Relaxed point defects in Cu2GaAlO4 (P-3m1)

Each is one defect in a periodic cell, named by the atoms that it adds and removes. Nearby atoms may have rearranged, and its site needn't be the most stable one. Unless it was free, the lattice is the bulk crystal's, which may come from another functional.

Al in place of one O atom (Al13Cu24Ga12O47, charge -3), loosely relaxed in r2SCAN:
96
Lattice="8.7146 5.0314 0 0 10.0627 0 0 0 11.3757" pbc="T T T"
O 4.34 4.196 1.012
O 1.395 4.291 1
Ga 8.713 5.4 1.045
O 0.006 6.733 1
O 2.882 6.713 1.01
O 5.751 6.694 0.969
O 1.535 9.177 1.015
O 4.391 9.22 1.008
O 7.305 9.3 0.979
O 3.011 11.702 0.959
O 5.856 11.741 0.999
O 7.181 14.191 1.008
Al 0.11 2.86 1.928
Cu 2.198 1.819 2.82
Cu 5.884 11.75 2.849
Cu 7.114 4.116 2.902
Cu 4.352 4.221 2.865
Cu 1.666 4.41 2.924
Cu 0.003 6.724 2.856
Cu 2.875 6.747 2.861
Cu 6.217 6.757 2.851
Cu 1.552 9.194 2.911
Cu 4.389 9.203 2.856
Cu 7.124 9.346 2.906
Cu 8.597 6.064 3.18
O 2.892 1.684 4.743
O 4.346 4.207 4.731
O 2.911 6.721 4.728
O 4.364 9.226 4.717
O 5.803 11.749 4.713
O 8.712 11.757 4.73
O 1.47 4.247 4.802
O 5.813 6.716 4.771
O 1.461 9.208 4.791
O 7.239 9.257 4.793
O 7.236 14.236 4.789
O 8.693 6.688 4.973
Al 4.332 2.513 5.637
Al 1.462 2.52 5.692
Al 2.901 5.046 5.697
Al 5.795 5.038 5.685
Al 1.461 7.559 5.682
Al 4.367 7.551 5.66
Al 7.244 7.553 5.72
Al 2.912 10.078 5.659
Al 5.806 10.075 5.675
Al 8.712 10.088 5.673
Al 7.245 12.586 5.678
Al 8.708 15.086 5.78
O 5.77 3.339 6.612
O 0 3.41 6.618
O 2.916 3.364 6.63
O 1.454 5.918 6.624
O 4.337 5.873 6.617
O 2.935 8.385 6.612
O 5.792 8.402 6.634
O 4.371 10.902 6.592
O 7.253 10.939 6.608
O 8.709 13.406 6.63
O 7.208 5.832 6.679
O 1.496 10.873 6.65
Cu 0.014 3.465 8.435
Cu 4.398 10.889 8.45
Cu 5.761 3.343 8.466
Cu 2.93 3.372 8.483
Cu 7.221 5.789 8.507
Cu 1.471 5.914 8.468
Cu 4.33 5.864 8.472
Cu 0.003 8.362 8.477
Cu 2.955 8.387 8.469
Cu 5.788 8.407 8.486
Cu 1.512 10.822 8.47
Cu 7.248 10.938 8.453
O 0.022 3.425 10.233
O 5.773 3.346 10.308
O 2.899 3.365 10.324
O 7.208 5.842 10.299
O 1.486 5.889 10.301
O 4.323 5.856 10.307
O 0.009 8.28 10.268
O 2.958 8.373 10.313
O 5.833 8.387 10.322
O 1.547 10.852 10.254
O 4.415 10.886 10.288
O 7.249 10.92 10.286
Ga 1.451 2.389 11.218
Ga 5.818 5.038 11.322
Ga 0.001 5.097 11.267
Ga 7.305 7.463 11.256
Ga 1.431 7.608 11.302
Ga 2.913 10.068 11.323
Ga 5.825 10.066 11.341
Ga 7.302 12.632 11.293
Ga 2.899 5.032 11.355
Ga 4.364 7.535 11.371
Ga 4.37 12.565 11.374

Al in place of one O atom (Al13Cu24Ga12O47, charge +2, atomic moments summing to 0.6 μB), loosely relaxed in r2SCAN:
96
Lattice="8.7146 5.0314 0 0 10.0627 0 0 0 11.3757" pbc="T T T"
Ga 0.006 5.036 0.031
Ga 2.908 5.042 0.045
Ga 1.464 7.55 0.037
Ga 4.356 7.559 0.014
Ga 2.928 10.076 0.014
Ga 5.818 10.068 0.033
Ga 7.271 12.57 0.026
Ga 4.363 2.524 0.052
O 8.695 6.627 0.882
O 5.857 6.714 1.031
O 1.408 9.276 1
O 2.884 1.681 1.066
O 1.447 4.183 1.075
O 4.379 4.211 1.077
O 7.316 4.304 1.089
O 2.917 6.728 1.076
O 4.361 9.227 1.065
O 7.277 9.203 1.052
O 5.824 11.753 1.089
O 8.713 11.767 1.072
Al 8.125 5.619 2.213
Cu 2.864 1.716 2.923
Cu 1.468 4.193 2.925
Cu 4.351 4.205 2.923
Cu 2.922 6.734 2.92
Cu 5.857 6.755 2.897
Cu 1.462 9.24 2.871
Cu 4.359 9.23 2.909
Cu 7.282 9.194 2.907
Cu 5.758 11.649 2.933
Cu 8.711 11.733 2.921
Cu 6.969 13.784 2.969
Cu 0.11 2.136 3.768
O 1.46 9.216 4.734
O 2.939 1.714 4.775
O 1.479 4.228 4.779
O 4.368 4.211 4.774
O 0.002 6.706 4.769
O 2.91 6.723 4.768
O 5.79 6.74 4.759
O 4.357 9.247 4.757
O 7.256 9.255 4.767
O 5.809 11.745 4.784
O 7.243 14.212 4.785
Al 4.383 2.539 5.734
Al 5.816 5.046 5.694
Al 0.007 5.051 5.715
Al 2.933 5.067 5.73
Al 1.462 7.542 5.709
Al 4.345 7.572 5.709
Al 7.198 7.608 5.748
Al 0.006 9.993 5.687
Al 2.911 10.08 5.683
Al 5.795 10.088 5.728
Al 7.264 12.566 5.749
Al 1.543 2.579 5.793
O 7.326 5.911 6.547
O 1.411 0.87 6.558
O 0.007 3.336 6.617
O 0.017 8.374 6.644
O 2.897 8.413 6.642
O 2.945 3.394 6.687
O 5.821 3.371 6.68
O 1.463 5.876 6.665
O 4.381 5.898 6.653
O 5.788 8.417 6.657
O 4.347 10.919 6.665
O 7.266 10.897 6.669
Cu 1.505 0.886 8.418
Cu 7.248 5.896 8.414
Cu 0.022 3.374 8.488
Cu 2.949 3.397 8.543
Cu 5.826 3.364 8.54
Cu 1.465 5.875 8.529
Cu 4.36 5.896 8.51
Cu 0.01 8.316 8.483
Cu 2.903 8.41 8.504
Cu 5.779 8.421 8.506
Cu 4.365 10.923 8.526
Cu 7.27 10.893 8.529
O 0.025 3.369 10.344
O 7.228 5.867 10.264
O 1.544 10.947 10.264
O 8.709 13.371 10.33
O 2.936 3.378 10.39
O 1.46 5.877 10.391
O 4.349 5.887 10.369
O 2.899 8.399 10.368
O 5.796 8.405 10.354
O 4.382 10.925 10.387
O 7.268 10.901 10.385
O 5.84 13.426 10.407
Ga 0.063 10.074 11.03
Ga 7.26 7.575 11.296
Ga 1.477 2.536 11.372
Ga 5.793 5.049 11.36

Al in place of one Cu atom (Al13Cu23Ga12O48, charge +2), relaxed in r2SCAN:
96
Lattice="8.7146 5.0314 0 0 10.0627 0 0 0 11.3757" pbc="T T T"
Ga 4.362 2.52 0
Ga 2.912 5.034 -0.001
Ga 5.81 5.033 -0.001
Ga 1.45 7.54 0
Ga 4.352 7.55 0.001
Ga 5.803 10.065 0
Ga 7.263 12.571 0
O 2.885 1.682 1.045
O 1.445 4.172 1.045
O 4.359 4.194 1.046
O 7.274 4.207 1.044
O 2.902 6.706 1.043
O 5.826 6.712 1.045
O 1.439 9.236 1.045
O 4.352 9.226 1.042
O 7.266 9.207 1.046
O 5.809 11.741 1.044
O 8.713 11.735 1.045
O -0.001 1.678 1.133
Al 0.052 1.708 2.885
Cu 2.858 1.682 2.885
Cu 1.43 4.145 2.884
Cu 4.368 4.201 2.887
Cu 7.289 4.231 2.884
Cu 2.901 6.699 2.885
Cu 5.848 6.713 2.885
Cu 4.35 9.227 2.885
Cu 7.278 9.186 2.886
Cu 1.427 9.257 2.885
Cu 5.813 11.747 2.886
Cu 8.712 11.73 2.886
O 8.714 6.708 4.641
O 2.89 1.682 4.73
O 1.448 4.177 4.727
O 4.361 4.196 4.733
O 7.272 4.202 4.727
O 2.903 6.706 4.733
O 5.82 6.713 4.731
O 1.441 9.233 4.731
O 4.35 9.228 4.733
O 7.263 9.212 4.732
O 5.809 11.741 4.733
O 8.713 11.732 4.733
Al 1.475 2.529 5.72
Al 4.367 2.521 5.69
Al 2.914 5.036 5.691
Al 5.814 5.033 5.691
Al 1.451 7.535 5.69
Al 4.347 7.553 5.69
Al 7.238 7.559 5.714
Al 2.903 10.062 5.691
Al 5.798 10.067 5.69
Al 8.713 10.058 5.691
Al 7.262 12.568 5.69
Al 8.713 15.067 5.713
O 1.431 0.85 6.612
O 0 3.328 6.613
O 2.916 3.36 6.627
O 1.453 5.853 6.625
O 4.368 5.877 6.623
O 7.285 5.882 6.613
O 0 8.372 6.626
O 2.891 8.389 6.625
O 5.8 8.391 6.627
O 4.345 10.911 6.625
O 7.26 10.887 6.623
O 5.822 13.423 6.624
Cu 1.429 0.848 8.488
Cu 2.926 3.366 8.49
Cu 1.454 5.851 8.492
Cu 4.37 5.881 8.491
Cu 7.283 5.882 8.489
Cu 2.888 8.387 8.492
Cu 5.789 8.396 8.491
Cu 8.712 8.361 8.489
Cu 4.345 10.914 8.492
Cu 7.256 10.885 8.49
Cu 5.825 13.424 8.492
Cu 8.714 13.393 8.49
O 2.915 3.361 10.346
O -0.001 8.373 10.347
O 5.799 8.391 10.347
O 1.435 0.846 10.356
O 5.82 3.36 10.354
O 1.453 5.856 10.354
O 4.366 5.876 10.352
O 7.28 5.88 10.359
O 2.894 8.387 10.353
O 8.713 8.366 10.358
O 4.347 10.909 10.354
O 7.259 10.89 10.352
Ga 1.468 2.523 11.339
Ga 7.245 7.556 11.347
Ga 0.001 10.044 11.347
Ga 2.902 10.062 11.373
Ga 8.711 10.061 11.374
